Relaxed point defects in Sb6O8Te (R-3)

Each is one defect in a periodic cell, named by the atoms that it adds and removes. Nearby atoms may have rearranged, and its site needn't be the most stable one. Unless it was free, the lattice is the bulk crystal's, which may come from another functional.

One interstitial Sb atom (O32Sb25Te4, charge +2, atomic moments summing to 0.5 μB), loosely relaxed in r2SCAN:
61
Lattice="-6.7492 -3.8967 7.5156 0 7.7934 7.5156 -6.7492 3.8967 -7.5156" pbc="T T T"
O -8.4 3.806 -4.525
O -6.03 5.488 -4.271
O -5.785 2.517 -4.23
Sb -8.972 3.931 -2.426
Sb -5.483 1.889 -2.308
O -3.359 1.933 -2.306
Sb -5.65 5.967 -2.312
O -6.749 7.805 -2.3
O -10.154 1.939 -1.889
Te -7.13 0.032 -0.061
Te -13.058 0.418 -0.015
Te -10.011 5.492 -0.028
Sb -10.371 1.474 0.057
Te -3.322 5.865 0.134
O -6.673 3.861 2.209
Sb -7.818 5.679 2.233
Sb -4.408 -0.099 2.342
Sb -7.789 2.1 2.421
Sb -1.004 2.066 2.365
Sb -11.348 3.891 2.403
Sb -4.507 3.9 2.395
Sb -4.486 7.783 2.423
Sb -7.997 9.755 2.393
Sb -11.143 -0.171 2.56
O -5.862 -1.352 2.885
O -9.34 7.293 2.922
O -9.067 4.395 3.148
O -8.548 -0.193 3.154
O -6.048 1.5 3.192
O -2.368 4.477 3.217
O -11.745 5.702 3.189
O -5.003 5.653 3.219
O -2.708 7.341 3.234
O -4.022 0.32 4.273
O -7.427 6.262 4.312
O -7.806 9.104 4.281
O -8.425 2.064 4.439
O -1.714 2.077 4.389
O -4.293 3.292 4.42
O -10.829 0.427 4.524
O -11.06 3.365 4.467
O -5.064 7.882 4.477
Sb -5.719 -1.886 4.905
Sb -8.925 7.618 4.995
Sb -5.687 2.064 5.137
Sb -12.427 5.717 5.127
Sb -2.237 7.896 5.124
Sb -9.018 -0.092 5.169
Sb -8.907 3.869 5.157
O -6.736 3.885 5.2
Sb -2.179 3.858 5.175
Sb -5.678 5.759 5.171
Sb -8.047 5.887 9.744
O -6.723 0.046 9.764
Sb -4.409 3.955 9.849
O -10.185 5.787 9.764
Sb -7.835 1.889 9.914
O -3.365 5.837 9.905
O -5.052 4.162 11.74
O -7.693 5.282 11.817
O -7.446 2.407 11.952

O in place of one Sb atom (O33Sb23Te4, charge +1, atomic moments summing to 1.3 μB), loosely relaxed in r2SCAN:
60
Lattice="-6.7492 -3.8967 7.5156 0 7.7934 7.5156 -6.7492 3.8967 -7.5156" pbc="T T T"
O -8.554 3.572 -4.413
O -5.153 2.321 -4.168
O -6.107 4.976 -4.065
O -6.692 7.856 -2.557
Sb -9.092 3.745 -2.483
Sb -5.492 5.913 -2.424
O -10.155 1.965 -2.324
Sb -5.519 1.891 -2.142
O -3.454 1.96 -1.78
O -6.784 3.847 2.093
Sb -4.676 4.008 2.23
Sb -0.821 1.812 2.314
Sb -11.337 4.03 2.281
Sb -4.629 -0.039 2.355
Sb -7.824 2.098 2.354
Sb -4.589 8.294 2.422
Sb -8.318 9.503 2.382
Sb -10.869 -0.053 2.545
Sb -7.635 5.782 2.481
O -2.3 4.38 2.701
O -6.086 1.47 3.068
O -11.901 5.73 3.143
O -5.288 5.706 3.06
O -9.511 7.56 3.14
O -5.812 -1.351 3.25
O -9.007 4.537 3.204
O -8.903 -0.576 3.368
O -2.824 8.069 3.407
O -4.327 3.306 4.05
O -1.679 2.169 4.118
O -11.025 3.201 4.09
O -8.36 2.072 4.306
O -4.107 0.488 4.376
O -7.777 9.163 4.375
O -7.48 6.317 4.451
O -5.18 7.911 4.526
O -0.955 6.313 4.65
O -10.78 0.499 4.704
Sb -1.949 4.03 4.777
Sb -5.517 2.08 5.076
Sb -8.714 3.847 5.097
Sb -12.574 5.889 5.051
Sb -5.638 -1.927 5.187
O -6.693 3.951 5.173
Sb -5.637 5.903 5.177
Sb -9.115 7.912 5.164
Sb -9.076 -0.291 5.383
Sb -2.217 7.794 5.381
Te -3.229 2.595 7.266
Te -6.805 7.621 7.553
Te -13.287 7.658 7.691
Te -9.323 2.462 8.023
O -10.114 5.916 9.095
O -6.398 -0.536 9.482
O -8.347 1.577 9.575
O -3.557 5.815 9.572
Sb -4.625 4.021 9.885
Sb -8.242 5.489 9.976
O -5.199 4.063 11.929
O -7.716 5.302 12.225

O in place of one Sb atom (O33Sb23Te4, charge +3), loosely relaxed in r2SCAN:
60
Lattice="-6.7492 -3.8967 7.5156 0 7.7934 7.5156 -6.7492 3.8967 -7.5156" pbc="T T T"
O -5.732 2.362 -4.46
O -8.5 3.741 -4.545
O -6.148 5.131 -4.271
O -8.352 5.968 -2.8
O -6.629 7.849 -2.749
Sb -8.952 4.028 -2.58
Sb -5.634 5.998 -2.565
Sb -5.684 1.869 -2.426
O -10.261 1.857 -2.26
O -3.597 1.843 -2.039
Te -7.021 0.012 0.093
Te -10.113 5.436 0.147
Sb -0.622 2.155 1.937
O -6.91 3.913 2.021
O -1.585 4.758 2.226
Sb -4.47 -0.029 2.349
Sb -7.931 1.984 2.329
Sb -4.862 3.834 2.275
Sb -7.813 5.784 2.281
Sb -8.17 9.694 2.324
Sb -11.08 4.187 2.352
Sb -4.515 8.093 2.392
Sb -11.208 -0.086 2.461
O -5.174 5.69 2.944
O -6.059 1.631 3.002
O -5.857 -1.316 3.121
O -11.972 5.747 3.086
O -9.576 7.407 3.122
O -2.594 4.411 3.201
O -9.217 4.621 3.171
O -2.767 7.296 3.177
O -8.386 -0.069 3.28
O -10.981 3.103 3.98
O -4.051 0.449 4.275
O -4.866 3.554 4.285
O -5.204 7.915 4.272
O -7.825 9.054 4.263
O -10.836 0.278 4.418
O -8.002 2.49 4.402
O -7.416 5.765 4.387
O -0.901 6.267 4.763
Sb -5.481 5.544 5.03
Sb -12.481 5.964 5.02
Sb -6.051 2.097 5.101
Sb -1.855 4.023 5.081
Sb -9.242 7.942 5.113
Sb -5.515 -1.843 5.157
Sb -9.119 -0.49 5.197
Sb -8.608 4.24 5.221
Sb -2.276 7.774 5.312
O -6.692 3.952 5.994
Te -6.824 -3.704 7.485
O -5.777 -0.629 8.951
Te -8.18 2.913 9.292
Sb -4.579 4.035 9.836
O -3.501 5.854 9.764
O -10.065 5.911 9.906
Sb -7.894 6.004 9.873
O -5.354 4.103 11.791
O -8.009 5.46 12.001

O in place of one Sb atom (O33Sb23Te4, charge -1), loosely relaxed in r2SCAN:
60
Lattice="-6.7492 -3.8967 7.5156 0 7.7934 7.5156 -6.7492 3.8967 -7.5156" pbc="T T T"
O -8.585 3.602 -4.386
O -5.309 2.343 -4.237
O -6.164 5.065 -4.154
O -6.732 7.806 -2.528
Sb -9.049 3.874 -2.446
Sb -5.595 5.932 -2.435
O -10.107 1.984 -2.322
Sb -5.443 1.916 -2.186
O -3.379 1.971 -2
Te -6.715 -0.005 0.104
O -6.877 3.819 2.2
Sb -0.964 1.97 2.25
Sb -4.764 3.825 2.335
Sb -11.304 3.94 2.268
Sb -4.535 -0.07 2.396
Sb -11.155 0.038 2.393
Sb -7.894 1.925 2.448
Sb -7.744 5.76 2.443
Sb -4.549 8.326 2.422
Sb -8.252 9.571 2.38
O -2.396 4.238 2.737
O -11.861 5.71 3.035
O -5.178 5.603 3.143
O -9.462 7.513 3.148
O -6.108 1.489 3.203
O -5.758 -1.341 3.268
O -8.584 -0.324 3.331
O -9.11 4.596 3.269
O -2.732 8.032 3.29
O -1.712 2.124 4.249
O -11.072 3.244 4.195
O -4.371 3.281 4.251
O -8.441 2.091 4.441
O -7.729 9.151 4.36
O -4.116 0.486 4.452
O -7.459 6.296 4.457
O -5.107 7.916 4.489
O -10.86 0.476 4.657
Sb -2.016 4.009 4.89
Sb -12.48 5.825 5.011
Sb -5.626 5.837 5.125
Sb -5.542 -1.972 5.186
Sb -5.584 2.028 5.179
Sb -8.775 3.915 5.15
O -6.723 3.925 5.245
Sb -2.153 7.782 5.23
Sb -9.08 7.94 5.159
Sb -9.092 -0.127 5.323
Te -3.197 2.353 7.493
Te -13.184 7.619 7.74
Te -9.831 2.063 7.978
O -10.102 6.009 9.232
O -8.584 1.422 9.445
O -6.446 -0.437 9.54
O -3.509 5.814 9.575
Sb -4.557 3.897 9.826
Sb -8.14 5.689 10.003
O -5.09 4.028 11.917
O -7.575 2.45 12.096
O -7.636 5.286 12.123

O in place of one Sb atom (O33Sb23Te4, charge +2, atomic moments summing to 0.7 μB), loosely relaxed in r2SCAN:
60
Lattice="-6.7492 -3.8967 7.5156 0 7.7934 7.5156 -6.7492 3.8967 -7.5156" pbc="T T T"
O -8.528 3.668 -4.488
O -5.673 2.351 -4.429
O -6.128 5.15 -4.264
O -6.663 7.781 -2.752
Sb -9.005 4.094 -2.566
Sb -5.507 5.968 -2.555
Sb -5.685 1.844 -2.415
O -10.237 1.867 -2.235
O -3.585 1.846 -2.127
Te -7.007 0.01 0.115
Te -10.056 5.888 0.063
Sb -0.725 2.114 1.99
O -6.885 3.896 2.035
O -1.785 4.764 2.148
Sb -11.046 4.039 2.215
Sb -4.822 3.803 2.332
Sb -7.72 5.801 2.336
Sb -11.205 -0.067 2.449
Sb -4.488 -0.057 2.354
Sb -7.92 2.027 2.359
Sb -4.511 8.16 2.397
Sb -8.264 9.61 2.37
O -6.066 1.632 3.034
O -11.845 5.697 3.032
O -5.221 5.653 2.975
O -5.878 -1.322 3.14
O -9.526 7.497 3.128
O -2.697 4.525 3.238
O -9.133 4.67 3.187
O -2.753 7.323 3.15
O -8.391 -0.1 3.293
O -10.948 3.193 4.067
O -4.116 0.395 4.301
O -4.825 3.514 4.332
O -5.2 7.897 4.278
O -7.809 9.051 4.329
O -10.811 0.349 4.421
O -1.771 2.098 4.374
O -8.023 2.481 4.42
O -7.394 5.858 4.444
O -0.856 6.25 4.689
Sb -12.443 5.85 4.956
Sb -6.05 2.093 5.14
Sb -1.896 3.95 5.069
Sb -5.475 5.543 5.068
Sb -9.252 7.937 5.148
Sb -5.508 -1.908 5.17
Sb -9.107 -0.502 5.191
Sb -8.631 4.273 5.182
Sb -2.183 7.719 5.292
O -6.694 3.967 5.957
Te -6.77 -3.793 7.526
O -6.068 -0.475 9.072
Te -8.171 2.91 9.28
O -3.551 5.841 9.7
Sb -4.59 3.908 9.814
O -10.046 5.933 9.849
Sb -7.847 5.993 9.869
O -5.286 4.044 11.824
O -7.949 5.421 12.007

O in place of one Sb atom (O33Sb23Te4, charge +4, atomic moments summing to 0.6 μB), loosely relaxed in r2SCAN:
60
Lattice="-6.7492 -3.8967 7.5156 0 7.7934 7.5156 -6.7492 3.8967 -7.5156" pbc="T T T"
O -5.682 2.346 -4.481
O -8.455 3.727 -4.506
O -6.127 5.104 -4.258
O -8.362 5.916 -2.799
O -6.663 7.857 -2.717
Sb -5.604 5.996 -2.566
Sb -8.954 3.954 -2.539
Sb -5.714 1.866 -2.424
O -10.182 1.854 -2.282
O -3.575 1.854 -1.953
Te -6.964 -0.027 0.096
Te -10.162 5.438 0.107
Sb -0.642 2.062 1.955
O -6.915 3.886 2.009
Sb -7.929 1.972 2.3
Sb -4.875 3.824 2.295
Sb -11.116 4.175 2.307
O -1.677 4.718 2.292
Sb -7.799 5.765 2.253
Sb -8.151 9.706 2.296
Sb -4.491 0.044 2.365
Sb -4.57 8.187 2.369
Sb -11.165 -0.068 2.456
O -5.224 5.674 2.948
O -6.056 1.617 3.002
O -5.834 -1.284 3.138
O -9.245 4.626 3.12
O -2.823 7.311 3.144
O -9.543 7.431 3.092
O -8.379 -0.051 3.275
O -2.635 4.396 3.322
O -10.994 3.124 3.958
O -4.055 0.391 4.318
O -4.888 3.537 4.31
O -5.147 7.942 4.272
O -7.762 9.031 4.251
O -10.815 0.269 4.418
O -8.033 2.491 4.36
O -7.458 5.779 4.361
O -8.047 -2.281 4.515
Sb -5.522 5.526 5.029
Sb -12.502 5.998 4.962
Sb -6.105 2.106 5.117
Sb -9.187 7.913 5.089
Sb -5.433 -1.816 5.152
Sb -9.093 -0.462 5.216
Sb -1.87 3.901 5.166
Sb -8.667 4.241 5.159
Sb -2.363 7.871 5.352
O -6.754 3.959 5.961
Te -6.84 -3.761 7.469
O -5.838 -0.651 8.962
Te -8.019 2.804 9.681
O -3.48 5.895 9.724
Sb -4.517 4.115 9.804
O -10.036 5.918 9.872
Sb -7.852 6.026 9.9
O -5.28 1.838 10.543
O -5.286 4.14 11.758
O -7.623 2.517 11.986

O in place of one Sb atom (O33Sb23Te4, charge -2, atomic moments summing to 0.7 μB), loosely relaxed in r2SCAN:
60
Lattice="-6.7492 -3.8967 7.5156 0 7.7934 7.5156 -6.7492 3.8967 -7.5156" pbc="T T T"
O -8.579 3.592 -4.386
O -5.281 2.323 -4.266
O -6.103 5.1 -4.277
Sb -9.019 3.899 -2.453
Sb -5.587 5.893 -2.392
O -6.721 7.828 -2.417
O -10.066 2.004 -2.277
Sb -5.44 1.881 -2.173
O -3.382 1.995 -1.935
Te -3.588 5.806 0.086
O -2.109 5.426 1.959
O -6.828 3.71 2.143
Sb -0.929 2.025 2.223
Sb -4.643 3.748 2.313
Sb -11.315 3.972 2.296
Sb -4.541 -0.029 2.42
Sb -11.132 0.06 2.421
Sb -7.557 5.63 2.443
Sb -4.503 8.343 2.443
Sb -8.281 9.542 2.388
Sb -7.882 1.872 2.469
O -2.484 4.273 2.749
O -5.296 5.513 3.098
O -11.792 5.737 3.094
O -9.457 7.633 3.141
O -6.121 1.414 3.242
O -9.035 4.546 3.242
O -5.706 -1.364 3.281
O -8.612 -0.343 3.332
O -2.691 8.089 3.33
O -1.695 2.158 4.201
O -11.08 3.248 4.209
O -4.397 3.291 4.292
O -8.46 2.082 4.444
O -7.413 6.287 4.414
O -7.699 9.148 4.363
O -10.854 0.463 4.548
O -4.092 0.505 4.471
O -5.074 7.903 4.484
Sb -2.007 4.02 4.903
Sb -12.454 5.822 5.078
Sb -5.622 5.763 5.135
Sb -5.534 -1.948 5.223
Sb -5.579 2.03 5.243
Sb -8.842 3.896 5.151
Sb -9.077 7.958 5.151
O -6.75 3.915 5.299
Sb -2.076 7.772 5.274
Sb -9.117 -0.096 5.381
Te -3.295 2.414 7.434
Te -6.652 7.747 7.577
Te -13.21 7.658 7.675
O -10.065 5.973 9.197
O -3.518 5.85 9.515
O -6.489 -0.312 9.596
Sb -4.576 3.96 9.87
Sb -8.134 5.679 10.029
O -5.043 4.055 11.964
O -7.525 2.47 12.075
O -7.587 5.291 12.145

Te in place of one Sb atom (O32Sb23Te5, charge +1), loosely relaxed in r2SCAN:
60
Lattice="-6.7492 -3.8967 7.5156 0 7.7934 7.5156 -6.7492 3.8967 -7.5156" pbc="T T T"
O -5.789 2.539 -4.387
O -8.413 3.772 -4.375
O -6.071 5.504 -4.364
Sb -5.539 1.915 -2.397
Sb -9.075 3.791 -2.364
Sb -5.702 5.984 -2.421
O -3.375 1.94 -2.254
O -6.762 7.804 -2.261
O -10.131 1.948 -2.249
Te -0.069 0.1 -0.006
Te -10.132 5.8 0.005
O -6.787 3.896 2.238
Sb -11.153 -0.146 2.375
Sb -4.457 -0.099 2.365
Sb -7.827 2.012 2.358
Sb -1.119 1.983 2.39
Sb -4.698 3.866 2.376
Sb -11.284 3.965 2.395
Sb -7.868 5.786 2.375
Sb -4.42 7.834 2.351
Sb -7.956 9.781 2.363
O -5.791 -1.372 3.127
O -8.431 -0.16 3.101
O -6.036 1.546 3.114
O -9.181 4.484 3.14
O -5.074 5.677 3.125
O -2.643 7.33 3.114
O -9.418 7.371 3.136
O -2.414 4.526 3.22
O -11.79 5.718 3.172
O -10.809 0.414 4.341
O -8.44 2.1 4.348
O -5.069 7.937 4.328
O -4.08 0.42 4.36
O -1.677 2.097 4.416
O -4.329 3.303 4.358
O -11.093 3.354 4.399
O -7.471 6.251 4.376
O -7.719 9.171 4.352
Sb -5.533 -1.949 5.137
Sb -9.046 -0.123 5.105
Sb -5.655 2.02 5.116
Sb -8.849 3.881 5.137
Sb -12.436 5.787 5.143
Sb -5.683 5.768 5.119
Sb -9.032 7.889 5.136
O -6.727 3.889 5.23
Sb -2.162 3.853 5.212
Sb -2.287 7.892 5.155
Te -6.75 7.793 7.491
Te -9.858 1.861 7.64
O -6.833 0.094 9.729
O -10.112 5.814 9.789
O -3.367 5.854 9.789
Te -7.908 1.803 9.908
Sb -4.436 4.006 9.904
Sb -7.938 5.846 9.873
O -7.467 2.367 11.903
O -5.079 4.06 11.886
O -7.725 5.272 11.868

Sb in place of one O atom (O31Sb25Te4, charge +1), loosely relaxed in r2SCAN:
60
Lattice="-6.7492 -3.8967 7.5156 0 7.7934 7.5156 -6.7492 3.8967 -7.5156" pbc="T T T"
O -6.046 5.364 -4.504
O -5.803 2.464 -4.397
O -8.416 3.746 -4.315
Sb -5.713 6.037 -2.515
Sb -5.531 1.916 -2.345
Sb -9.1 3.707 -2.334
O -3.419 1.913 -2.195
O -10.201 1.954 -2.25
O -6.664 7.898 -2.232
Te -3.845 5.491 0.06
Te -9.988 5.996 0.112
Te -6.716 0.003 0.156
Sb -6.39 4.153 0.409
Sb -7.896 6.032 2.095
Sb -11.285 -0.086 2.343
Sb -11.415 3.962 2.265
Sb -4.442 -0.067 2.388
Sb -7.852 1.686 2.352
Sb -1.135 1.943 2.408
Sb -4.444 7.91 2.427
Sb -7.951 9.742 2.399
Sb -4.225 3.791 2.52
O -8.944 4.496 2.959
O -11.959 5.732 3.038
O -8.384 -0.181 3.145
O -2.66 7.408 3.133
O -5.758 -1.338 3.196
O -6.05 1.593 3.208
O -5.03 5.531 3.202
O -2.358 4.562 3.3
O -9.601 7.371 3.273
O -11.077 3.35 4.163
O -10.87 0.337 4.317
O -4.083 0.473 4.421
O -8.52 2.015 4.39
O -1.537 2.156 4.427
O -5.106 7.908 4.36
O -7.783 9.198 4.417
O -7.538 6.287 4.501
O -4.207 3.308 4.609
Sb -8.806 3.942 4.874
O -6.723 3.85 4.94
Sb -5.625 2.031 5.138
Sb -5.721 5.718 5.082
Sb -12.359 5.884 5.132
Sb -5.568 -1.915 5.174
Sb -9.137 -0.074 5.176
Sb -9.007 7.809 5.162
Sb -2.315 7.875 5.153
Sb -2.051 3.904 5.287
Te -0.065 7.698 7.504
O -6.787 -0.045 9.781
O -10.127 5.843 9.797
O -3.376 5.889 9.755
Sb -4.509 4.117 9.912
Sb -8.017 5.765 9.907
Sb -7.712 1.831 9.973
O -7.405 2.433 11.881
O -5.191 4.09 11.912
O -7.784 5.311 11.91

Sb in place of one O atom (O31Sb25Te4, charge +3), loosely relaxed in r2SCAN:
60
Lattice="-6.7492 -3.8967 7.5156 0 7.7934 7.5156 -6.7492 3.8967 -7.5156" pbc="T T T"
O -5.791 2.504 -4.633
O -8.471 3.746 -4.618
O -6.044 5.455 -4.644
Sb -5.66 5.934 -2.563
Sb -5.559 1.914 -2.528
Sb -9.059 3.825 -2.534
O -3.398 1.887 -2.303
O -10.172 2 -2.307
O -6.686 7.821 -2.323
Te -6.844 0.745 0.056
Te -4.05 5.334 0.075
Te -9.269 5.531 0.087
Sb -6.711 3.88 0.203
Sb -11.238 0.001 2.231
Sb -1.161 1.976 2.23
Sb -11.649 3.824 2.224
Sb -4.38 8.16 2.242
Sb -7.88 9.727 2.232
Sb -4.256 -0.283 2.254
Sb -8.128 2.057 2.738
Sb -4.437 3.616 2.715
Sb -7.642 6.048 2.745
O -5.777 -1.332 3.014
O -11.814 5.673 2.974
O -2.69 7.395 2.995
O -8.298 -0.014 3.313
O -2.597 4.548 3.32
O -9.377 7.174 3.326
O -6.23 2.132 3.388
O -8.469 4.323 3.383
O -5.493 5.191 3.386
O -11.112 3.308 4.102
O -5.104 7.946 4.128
O -10.855 0.395 4.239
O -4.068 0.454 4.155
O -1.656 2.113 4.25
O -7.746 9.192 4.25
O -8.508 2.094 4.801
O -4.291 3.289 4.815
O -7.443 6.284 4.843
Sb -5.568 -1.986 5.024
Sb -12.429 5.791 5.004
Sb -2.272 7.881 5.037
Sb -9.218 -0.127 5.29
Sb -5.735 2.03 5.323
Sb -2.023 3.798 5.292
Sb -8.77 3.998 5.341
Sb -5.623 5.627 5.339
Sb -9.021 8.043 5.308
O -6.724 3.872 5.73
O -6.936 0.002 9.777
Sb -4.301 3.763 9.849
O -3.304 5.705 9.798
O -10.059 5.995 9.798
Sb -8.094 1.876 9.86
Sb -7.859 6.081 9.864
O -7.45 2.39 11.714
O -5.096 4.051 11.695
O -7.712 5.266 11.73
Te -6.772 3.901 14.837

Sb in place of one O atom (O31Sb25Te4, charge +5), loosely relaxed in r2SCAN:
60
Lattice="-6.7492 -3.8967 7.5156 0 7.7934 7.5156 -6.7492 3.8967 -7.5156" pbc="T T T"
O -5.78 2.523 -4.566
O -8.432 3.743 -4.576
O -6.047 5.429 -4.571
Sb -5.546 1.86 -2.581
Sb -9.104 3.858 -2.586
Sb -5.59 5.962 -2.592
O -3.413 1.889 -2.326
O -10.155 2.011 -2.32
O -6.671 7.799 -2.321
Sb -6.733 3.889 -0.443
Te -6.944 1.014 0.164
Te -4.156 5.176 0.2
Te -9.101 5.501 0.198
Sb -4.273 -0.302 2.236
Sb -11.631 3.859 2.219
Sb -4.347 8.143 2.229
Sb -11.239 0.01 2.257
Sb -1.145 1.959 2.261
Sb -7.868 9.727 2.253
Sb -8.244 2.027 2.846
Sb -4.359 3.54 2.844
Sb -7.615 6.14 2.846
O -5.774 -1.36 3.006
O -11.812 5.691 2.981
O -2.67 7.385 2.997
O -8.289 -0.01 3.416
O -6.322 2.185 3.403
O -8.418 4.38 3.406
O -2.589 4.528 3.417
O -5.478 5.111 3.41
O -9.369 7.176 3.408
O -4.089 0.464 4.107
O -11.059 3.327 4.084
O -5.095 7.911 4.1
O -10.864 0.445 4.298
O -1.688 2.067 4.302
O -7.689 9.184 4.291
O -8.503 2.139 4.912
O -4.344 3.265 4.922
O -7.397 6.284 4.927
Sb -5.568 -1.981 5.024
Sb -12.414 5.808 5.013
Sb -2.257 7.863 5.024
Sb -5.88 2.038 5.347
Sb -9.262 -0.153 5.371
Sb -1.973 3.751 5.375
Sb -8.767 4.092 5.352
Sb -5.564 5.558 5.356
Sb -9.004 8.094 5.372
O -6.742 3.891 5.805
O -6.911 -0.019 9.826
O -3.277 5.717 9.825
O -10.064 5.996 9.823
Sb -8.085 1.82 9.912
Sb -4.267 3.784 9.898
Sb -7.885 6.111 9.908
O -7.441 2.396 11.738
O -5.095 4.048 11.724
O -7.703 5.259 11.737
Te -6.745 3.891 14.933

Sb in place of one O atom (O31Sb25Te4, charge -1), loosely relaxed in r2SCAN:
60
Lattice="-6.7492 -3.8967 7.5156 0 7.7934 7.5156 -6.7492 3.8967 -7.5156" pbc="T T T"
Te -6.747 3.944 -7.38
O -5.795 2.552 -4.225
O -8.402 3.75 -4.224
O -6.056 5.407 -4.217
Sb -5.459 1.877 -2.252
O -3.384 1.834 -2.157
O -10.219 2.036 -2.163
Sb -9.138 3.789 -2.25
Sb -5.652 6.036 -2.24
O -6.616 7.854 -2.145
Sb -6.755 3.873 0.483
Sb -4.309 4.119 1.921
Sb -8.155 5.893 1.923
Sb -7.808 1.64 1.976
Sb -4.411 0.016 2.392
Sb -11.281 3.824 2.408
Sb -4.539 7.866 2.405
Sb -11.267 -0.018 2.507
Sb -1.092 1.972 2.511
Sb -7.89 9.78 2.501
O -9.21 4.524 3.046
O -4.982 5.714 3.04
O -6.062 1.448 3.051
O -5.533 -1.467 3.222
O -11.999 5.538 3.239
O -2.696 7.624 3.233
O -8.389 -0.376 3.276
O -2.209 4.596 3.291
O -9.612 7.485 3.265
O -4.096 0.549 4.394
O -10.973 3.272 4.397
O -5.158 7.869 4.397
O -10.828 0.337 4.505
O -8.443 1.948 4.45
O -1.612 2.143 4.523
O -4.215 3.384 4.469
O -7.572 6.336 4.466
O -7.776 9.204 4.501
O -6.742 3.89 4.56
Sb -5.655 2.108 4.932
Sb -8.829 3.827 4.928
Sb -5.752 5.717 4.923
Sb -8.968 7.759 5.144
Sb -8.988 0.008 5.156
Sb -2.298 3.888 5.162
Sb -5.548 -1.904 5.269
Sb -12.364 5.775 5.273
Sb -2.305 7.836 5.277
Te -3.655 1.937 7.634
Te -9.975 2.173 7.654
Te -6.615 7.566 7.654
O -6.709 -0.116 9.682
O -10.243 5.88 9.691
O -3.282 5.951 9.66
Sb -4.552 4.386 10.049
Sb -7.44 1.769 10.068
Sb -8.25 5.555 10.052
O -5.138 4.102 12.029
O -7.721 5.195 12.034
O -7.376 2.42 12.051

Sb in place of one O atom (O31Sb25Te4, charge +2, atomic moments summing to 0.5 μB), loosely relaxed in r2SCAN:
60
Lattice="-6.7492 -3.8967 7.5156 0 7.7934 7.5156 -6.7492 3.8967 -7.5156" pbc="T T T"
O -5.787 2.479 -4.584
O -6.084 5.4 -4.554
O -8.491 3.761 -4.498
Sb -5.676 6.021 -2.549
Sb -5.58 1.86 -2.444
Sb -9.059 3.84 -2.371
O -6.716 7.865 -2.319
O -3.413 1.888 -2.238
O -10.139 1.992 -2.215
Te -6.799 0.373 -0.011
Te -3.873 5.421 0.034
Te -9.766 5.707 0.064
Sb -6.294 4.003 0.209
Sb -11.625 3.877 2.196
Sb -11.267 0.001 2.294
Sb -1.181 1.977 2.334
Sb -4.379 8.19 2.278
Sb -7.909 9.759 2.3
Sb -4.24 -0.237 2.356
Sb -8.019 1.952 2.627
Sb -4.511 3.512 2.616
Sb -7.721 6.014 2.559
O -11.833 5.707 2.981
O -2.681 7.424 3.018
O -5.767 -1.301 3.095
O -8.268 -0.037 3.24
O -8.505 4.294 3.21
O -9.407 7.19 3.224
O -6.149 2.101 3.345
O -2.57 4.575 3.336
O -5.512 5.144 3.265
O -11.108 3.356 4.083
O -5.098 7.921 4.149
O -10.846 0.389 4.261
O -4.068 0.456 4.295
O -1.662 2.125 4.344
O -7.74 9.156 4.279
O -8.525 2.079 4.633
O -7.469 6.256 4.643
O -4.299 3.307 4.771
Sb -12.428 5.814 5.033
Sb -5.54 -1.982 5.102
Sb -2.264 7.88 5.073
Sb -9.19 -0.139 5.246
Sb -8.774 3.982 5.173
Sb -5.642 5.618 5.207
Sb -2.117 3.858 5.282
Sb -9.021 7.964 5.262
Sb -5.665 2.008 5.352
O -6.747 3.859 5.629
O -6.913 -0.006 9.785
Sb -4.378 3.807 9.847
O -3.319 5.751 9.82
O -10.048 6.006 9.811
Sb -8.071 1.881 9.901
Sb -7.817 6.014 9.881
O -7.427 2.455 11.742
O -5.065 4.063 11.777
O -7.718 5.304 11.81
Te -6.801 3.888 14.885

Sb in place of one O atom (O31Sb25Te4, charge +4, atomic moments summing to 0.6 μB), loosely relaxed in r2SCAN:
60
Lattice="-6.7492 -3.8967 7.5156 0 7.7934 7.5156 -6.7492 3.8967 -7.5156" pbc="T T T"
O -5.791 2.505 -4.591
O -8.465 3.749 -4.596
O -6.041 5.447 -4.61
Sb -9.079 3.839 -2.552
Sb -5.632 5.945 -2.572
Sb -5.563 1.889 -2.538
O -3.415 1.878 -2.309
O -10.176 2.014 -2.311
O -6.67 7.814 -2.316
Sb -6.723 3.885 -0.044
Te -6.89 0.755 0.071
Te -4.042 5.309 0.094
Te -9.244 5.555 0.098
Sb -4.278 -0.281 2.242
Sb -11.243 -0.006 2.243
Sb -1.148 1.971 2.243
Sb -11.633 3.845 2.217
Sb -4.372 8.14 2.24
Sb -7.882 9.732 2.242
Sb -4.356 3.636 2.742
Sb -8.16 1.983 2.756
Sb -7.688 6.108 2.768
O -5.785 -1.336 3.02
O -11.812 5.684 2.98
O -2.686 7.383 3.006
O -8.312 -0.036 3.34
O -6.247 2.133 3.333
O -8.466 4.337 3.333
O -2.567 4.539 3.341
O -5.485 5.184 3.342
O -9.389 7.194 3.348
O -4.077 0.472 4.137
O -11.09 3.314 4.093
O -5.11 7.929 4.126
O -10.867 0.4 4.268
O -1.653 2.101 4.274
O -7.735 9.2 4.276
O -8.511 2.084 4.794
O -4.286 3.294 4.809
O -7.449 6.293 4.837
Sb -5.582 -1.982 5.031
Sb -12.416 5.802 5.014
Sb -2.27 7.866 5.041
Sb -9.241 -0.148 5.324
Sb -5.756 2.035 5.271
Sb -1.992 3.787 5.33
Sb -8.768 4.006 5.291
Sb -5.622 5.615 5.298
Sb -9.027 8.071 5.342
O -6.728 3.874 5.683
O -6.918 -0.002 9.797
O -3.305 5.718 9.807
O -10.067 5.984 9.807
Sb -8.062 1.869 9.873
Sb -4.311 3.789 9.863
Sb -7.875 6.062 9.872
O -7.444 2.39 11.73
O -5.102 4.055 11.709
O -7.715 5.26 11.74
Te -6.759 3.892 14.875
